Relaxed surfaces of Pb2InTe2Br (Immm)

Miller indices refer to the conventional cell with roughly a = 4.6 Å, b = 6.5 Å, c = 13.8 Å. A slab's termination, or an adsorbate's site, needn't be the most stable one. Unless it was free, the lattice is the bulk crystal's, which may come from another functional.

A (001) slab (4 Br, 4 In, 8 Pb and 8 Te atoms), relaxed in r2SCAN+rVV10:
24
Lattice="6.5126 0 0 0 9.1359 0 0 0 28.2647" pbc="T T F"
In 3.256 6.852 7.326
Br 0 6.852 7.468
Te 3.256 0.005 9.572
Te 3.256 4.563 9.572
Pb 0 4.63 9.662
Pb 0 9.073 9.662
Pb 3.256 2.284 11.707
Te 0 6.852 11.746
Pb 3.256 6.852 11.652
Te 0 2.284 11.796
Br 3.256 0.031 14.132
In 0 0.067 14.132
In 0 4.501 14.132
Br 3.256 4.537 14.132
Te 0 2.284 16.469
Te 0 6.852 16.519
Pb 3.256 2.284 16.558
Pb 3.256 6.852 16.613
Pb 0 4.63 18.603
Pb 0 9.073 18.603
Te 3.256 0.005 18.693
Te 3.256 4.563 18.693
Br 0 6.852 20.797
In 3.256 6.852 20.939

A (001) slab (2 Br, 2 In, 4 Pb and 4 Te atoms), relaxed in r2SCAN+rVV10 with the first 4 atoms held:
12
Lattice="4.5679 0 0 0 6.5126 0 0 0 25.8756" pbc="T T F"
Br 2.284 0 11.743
In 2.284 3.256 11.743
Te 0 3.256 14.132
Pb 0 0 14.162
Te 2.284 0 7.118
Pb 2.284 3.256 7.303
Pb 0 0 9.145
Te 0 3.256 9.33
Te 2.284 0 16.348
Pb 2.284 3.256 16.31
Br 0 3.256 18.46
In 0 0 18.633

A (010) slab (5 Br, 5 In, 10 Pb and 10 Te atoms), relaxed in r2SCAN+rVV10:
30
Lattice="4.5679 0 0 0 13.8447 0 0 0 27.4453" pbc="T T F"
In 0 0 7.211
Te 2.284 2.403 7.223
Te 2.284 11.442 7.223
Pb 0 4.488 7.38
Br 2.284 6.922 7.389
Pb 0 9.356 7.38
Br 0 0 10.368
Pb 2.284 2.39 10.368
Pb 2.284 11.455 10.368
Te 0 4.535 10.454
In 2.284 6.922 10.473
Te 0 9.309 10.454
In 0 0 13.723
Te 2.284 2.389 13.723
Pb 0 4.477 13.723
Br 2.284 6.922 13.723
Pb 0 9.368 13.723
Te 2.284 11.456 13.723
Te 0 4.535 16.991
In 2.284 6.922 16.973
Te 0 9.309 16.991
Br 0 0 17.077
Pb 2.284 2.39 17.077
Pb 2.284 11.455 17.077
Pb 0 4.488 20.066
Br 2.284 6.922 20.056
Pb 0 9.356 20.066
In 0 0 20.235
Te 2.284 2.403 20.222
Te 2.284 11.442 20.222

A (103) slab (5 Br, 5 In, 10 Pb and 10 Te atoms), relaxed in r2SCAN+rVV10:
30
Lattice="6.5126 0 0 -3.2563 9.74 0 0 0 27.5623" pbc="T T F"
Te 3.256 3.188 7.226
In 3.256 6.418 7.254
Te 0 0.11 7.389
Pb 3.256 0.141 7.451
Pb 0 3.154 7.477
Br 0 6.473 7.452
Br 0 3.302 10.42
In 3.256 3.275 10.421
Pb 3.256 9.662 10.437
Te 3.256 6.569 10.505
Te 0 9.736 10.5
Pb 0 6.645 10.596
Pb 3.256 6.479 13.617
Te 0 6.528 13.738
Br 0 0.1 13.781
In 3.256 0.1 13.781
Te 3.256 3.411 13.824
Pb 0 3.46 13.946
Pb 3.256 3.295 16.966
Te 3.256 0.204 17.062
Pb 0 0.277 17.125
Te 0 3.37 17.057
Br 3.256 6.638 17.142
In 0 6.664 17.141
Pb 3.256 0.059 20.112
Br 3.256 3.466 20.111
Pb 3.256 6.785 20.086
Te 0 0.09 20.174
In 0 3.521 20.308
Te 0 6.751 20.336

A (011) slab (6 Br, 6 In, 12 Pb and 12 Te atoms), relaxed in r2SCAN+rVV10:
36
Lattice="7.9837 0 0 -2.6136 8.754 0 0 0 32.0995" pbc="T T F"
In 7.967 0.037 7.384
Te 5.37 1.6 8.178
Te 4.103 6.006 8.178
Pb 2.98 3.324 9.216
Pb 1.711 7.635 9.181
Br 1.327 0.426 10.089
Br 0.151 4.777 10.252
Pb 6.593 2.007 11.029
Pb 5.328 6.326 11.062
Te 4.092 3.612 12.032
Te 2.824 7.99 12.031
In 2.675 0.776 13.095
In 1.366 5.196 13.099
Te -0.059 2.364 14.118
Te -1.371 6.742 14.125
Pb 5.474 4.016 15.095
Pb 4.152 8.393 15.054
Br 3.946 1.18 15.96
Br 2.716 5.576 16.14
Pb 1.188 2.741 17.004
Pb -0.104 7.117 17.046
Te 0.05 0.014 17.974
Te -1.262 4.392 17.982
In 5.296 1.56 19
In 3.988 5.98 19.005
Te 2.57 3.145 20.067
Te 1.224 7.521 20.068
Pb 1.334 0.431 21.038
Pb 0.069 4.749 21.07
Br 6.511 1.979 21.848
Br 5.335 6.331 22.01
Pb 3.683 3.432 22.884
Pb 2.338 7.876 22.919
Te 2.559 0.75 23.921
Te 1.292 5.156 23.921
In -1.305 6.72 24.716
